Relaxed point defects in Th2CoTc3Si4 (Ibam)

Each is one defect in a periodic cell, named by the atoms that it adds and removes. Nearby atoms may have rearranged, and its site needn't be the most stable one. Unless it was free, the lattice is the bulk crystal's, which may come from another functional.

One Th vacancy (Co6Si24Tc18Th11), relaxed in r2SCAN:
59
Lattice="0 0 9.7555 -8.8814 -5.9596 -4.8777 17.7628 0 -19.511" pbc="T T T"
Co 8.89 -5.948 -21.937
Si 10.319 -4.527 -20.798
Si 10.319 -4.527 -18.224
Co 2.957 -5.958 -17.085
Tc 5.92 -5.95 -17.068
Co 8.89 -5.948 -17.085
Tc 8.914 -3.007 -17.071
Tc 11.822 -3.011 -17.069
Si 7.461 -4.509 -15.927
Th 4.414 -4.475 -14.633
Th 13.31 -1.47 -14.633
Si 7.461 -4.509 -13.34
Si 10.405 -1.461 -13.344
Tc 0.008 -5.959 -12.181
Co 2.957 -5.958 -12.182
Tc 5.92 -5.95 -12.198
Tc 5.921 -2.978 -12.196
Tc 8.914 -3.007 -12.195
Tc 11.822 -3.011 -12.198
Si 4.396 -4.509 -11.056
Si 7.381 -1.456 -11.069
Si 13.263 -1.452 -11.069
Th 1.501 -4.484 -9.755
Th 7.415 -4.45 -9.755
Th 10.375 -1.504 -9.755
Si -1.518 -4.505 -8.452
Si 4.396 -4.509 -8.455
Si 7.381 -1.456 -8.442
Si 13.263 -1.452 -8.442
Co -2.951 -5.955 -7.314
Tc 0.008 -5.959 -7.33
Tc -5.943 -5.94 -7.3
Tc 2.952 -2.978 -7.32
Tc 5.921 -2.978 -7.315
Si -4.402 -4.516 -6.167
Si 1.524 -4.521 -6.176
Si 10.405 -1.461 -6.167
Si 4.471 -1.427 -6.19
Th -1.486 -4.485 -4.878
Th 1.474 -1.492 -4.878
Th 7.365 -1.466 -4.878
Si -4.402 -4.516 -3.588
Si 1.524 -4.521 -3.579
Si 4.471 -1.427 -3.565
Tc -5.943 -5.94 -2.456
Co -2.951 -5.955 -2.441
Tc -2.96 -2.982 -2.446
Tc 0.008 -2.973 -2.441
Tc 2.952 -2.978 -2.435
Si -1.518 -4.505 -1.303
Si 1.431 -1.429 -1.287
Th -4.437 -4.467 0
Th -1.475 -1.479 0
Th 4.483 -1.482 0
Si 1.431 -1.429 1.287
Tc -2.96 -2.982 2.446
Tc 0.008 -2.973 2.441
Si -1.431 -1.434 3.565
Si -1.431 -1.434 6.19

One Tc vacancy (Co6Si24Tc17Th12), relaxed in r2SCAN:
59
Lattice="0 0 9.7555 -8.8814 -5.9596 -4.8777 17.7628 0 -19.511" pbc="T T T"
Si 10.368 -4.613 -20.927
Si 10.332 -4.537 -18.234
Tc 8.896 -2.998 -17.098
Tc 11.842 -3.009 -17.072
Co 17.704 0 -17.072
Si 7.452 -4.503 -15.947
Th 4.428 -4.498 -14.64
Th 10.347 -4.475 -14.607
Th 13.31 -1.462 -14.626
Si 7.424 -4.508 -13.34
Si 10.393 -1.45 -13.329
Tc 5.906 -2.962 -12.22
Tc 8.895 -3.016 -12.176
Tc 11.842 -2.99 -12.194
Co 11.842 0 -12.194
Tc 14.81 0 -12.194
Si 4.396 -4.499 -11.063
Si 7.351 -1.457 -11.069
Si 13.291 -1.45 -11.059
Th 7.427 -4.482 -9.769
Th 10.374 -1.462 -9.763
Th 1.493 -4.498 -9.748
Si 4.41 -4.51 -8.452
Si 7.379 -1.452 -8.462
Si -1.531 -4.503 -8.442
Si 13.278 -1.461 -8.448
Tc 2.96 -2.97 -7.317
Tc 5.907 -2.944 -7.299
Tc 8.898 0 -7.317
Co 11.842 0 -7.317
Tc 14.786 0 -7.317
Si 4.435 -1.347 -6.293
Si -4.411 -4.537 -6.155
Si 1.511 -4.51 -6.182
Si 10.406 -1.461 -6.185
Th -1.506 -4.482 -4.864
Th 1.466 -1.485 -4.904
Th 7.376 -1.478 -4.891
Si 1.525 -4.499 -3.571
Si 4.471 -1.423 -3.601
Si -4.447 -4.613 -3.462
Tc -2.974 -3.016 -2.457
Tc 0.015 -2.962 -2.413
Tc 2.96 -2.951 -2.439
Tc 2.96 0 -2.439
Co 5.907 0 -2.439
Tc 8.873 0 -2.439
Si -1.503 -4.508 -1.293
Si 1.45 -1.423 -1.277
Th -4.426 -4.475 -0.026
Th -1.455 -1.478 0.013
Th 4.455 -1.485 0.026
Si 1.486 -1.347 1.416
Tc 0.014 -2.944 2.421
Co 5.98 0 2.439
Tc -2.976 -2.998 2.465
Si -1.458 -1.452 3.585
Si -1.43 -1.457 6.191
Co 0.014 0 7.317

One Co vacancy (Co5Si24Tc18Th12), relaxed in r2SCAN:
59
Lattice="0 0 9.7555 -8.8814 -5.9596 -4.8777 17.7628 0 -19.511" pbc="T T T"
Si 10.334 -4.503 -20.844
Si 10.315 -4.525 -18.219
Tc 8.881 -3.001 -17.072
Tc 11.837 -2.984 -17.072
Si 7.448 -4.525 -15.925
Th 4.406 -4.473 -14.635
Th 10.344 -4.47 -14.619
Th 13.287 -1.486 -14.632
Si 7.429 -4.503 -13.3
Si 10.409 -1.432 -13.346
Tc 5.926 -2.972 -12.185
Tc 8.881 -2.952 -12.194
Tc 11.837 -2.972 -12.204
Co 11.839 0 -12.194
Tc 14.81 0 -12.194
Si 13.277 -1.444 -11.062
Si 4.388 -4.503 -11.046
Si 7.354 -1.432 -11.042
Th 1.508 -4.492 -9.773
Th 7.419 -4.47 -9.769
Th 10.389 -1.467 -9.738
Si -1.528 -4.528 -8.469
Si 13.27 -1.457 -8.464
Si 4.396 -4.515 -8.449
Si 7.363 -1.452 -8.449
Tc 0 -3.008 -7.317
Tc 2.956 -2.987 -7.307
Tc 5.926 -2.984 -7.317
Tc 8.881 0 -7.317
Co 11.835 0 -7.317
Tc 14.765 0 -7.317
Si -4.396 -4.515 -6.185
Si 1.528 -4.528 -6.165
Si 4.493 -1.457 -6.169
Si 10.399 -1.452 -6.185
Th -1.508 -4.492 -4.861
Th 1.463 -1.49 -4.892
Th 7.374 -1.467 -4.895
Si -4.388 -4.503 -3.587
Si 1.518 -4.507 -3.571
Si 4.485 -1.444 -3.571
Tc -2.955 -2.976 -2.438
Tc 0 -2.958 -2.439
Tc 2.955 -2.976 -2.439
Tc 2.953 0 -2.439
Co 5.924 0 -2.439
Tc 8.881 0 -2.439
Si -1.518 -4.507 -1.307
Si 1.433 -1.434 -1.292
Th -4.406 -4.473 0.001
Th -1.463 -1.49 0.014
Th 4.476 -1.486 -0.001
Si 1.452 -1.457 1.333
Tc -2.956 -2.987 2.429
Tc 2.998 0 2.439
Co 5.928 0 2.439
Si -1.452 -1.457 3.545
Si -1.433 -1.434 6.169
Co 0 0 7.317

One Si vacancy (Co6Si23Tc18Th12), relaxed in r2SCAN:
59
Lattice="0 0 9.7555 -8.8814 -5.9596 -4.8777 17.7628 0 -19.511" pbc="T T T"
Co 8.844 -5.913 -21.964
Si 10.323 -4.498 -18.143
Tc 11.849 -2.966 -17.06
Si 7.406 -4.51 -15.964
Th 10.333 -4.481 -14.751
Th 4.398 -4.48 -14.64
Th 13.296 -1.476 -14.647
Si 7.463 -4.504 -13.362
Si 10.422 -1.447 -13.38
Tc -0.031 -5.947 -12.178
Co 2.961 -5.942 -12.181
Tc 5.931 -5.942 -12.212
Tc 5.994 -2.985 -12.209
Co 11.826 0 -12.202
Tc 14.749 -0.015 -12.183
Co 17.741 -0.008 -12.215
Tc 9.204 -3.25 -12.095
Tc 11.684 -3.134 -12.142
Si 4.424 -4.493 -11.058
Si 7.444 -1.537 -11.04
Si 13.211 -1.473 -11.043
Th 1.497 -4.468 -9.765
Th 7.39 -4.5 -9.696
Th 10.365 -1.444 -9.686
Si -1.502 -4.54 -8.431
Si 4.375 -4.492 -8.437
Si 7.335 -1.437 -8.445
Si 13.287 -1.433 -8.443
Tc 8.86 -2.977 -7.325
Tc 2.94 -2.918 -7.3
Tc 5.879 -2.937 -7.302
Si -4.386 -4.536 -6.203
Si 1.512 -4.515 -6.194
Si 4.435 -1.361 -6.182
Si 10.391 -1.439 -6.193
Th -1.482 -4.492 -4.896
Th 1.424 -1.472 -4.885
Th 7.396 -1.505 -4.851
Si -4.385 -4.543 -3.667
Si 1.503 -4.491 -3.552
Si 4.508 -1.468 -3.567
Co -2.996 -5.941 -2.457
Tc 2.961 -0.017 -2.451
Tc -3.058 -2.999 -2.442
Tc -0.039 -2.966 -2.428
Tc 2.976 -2.982 -2.438
Tc 8.904 -0.065 -2.436
Co 5.963 -0.046 -2.409
Tc -6.032 -5.679 -2.333
Si -1.567 -4.501 -1.301
Si 1.431 -1.455 -1.31
Th -1.459 -1.471 -0.005
Th 4.435 -1.472 0.005
Th -4.396 -4.476 0.092
Si 1.434 -1.366 1.359
Tc -2.948 -2.988 2.442
Tc 0.001 -2.974 2.43
Si -1.441 -1.432 3.559
Si -1.492 -1.473 6.191
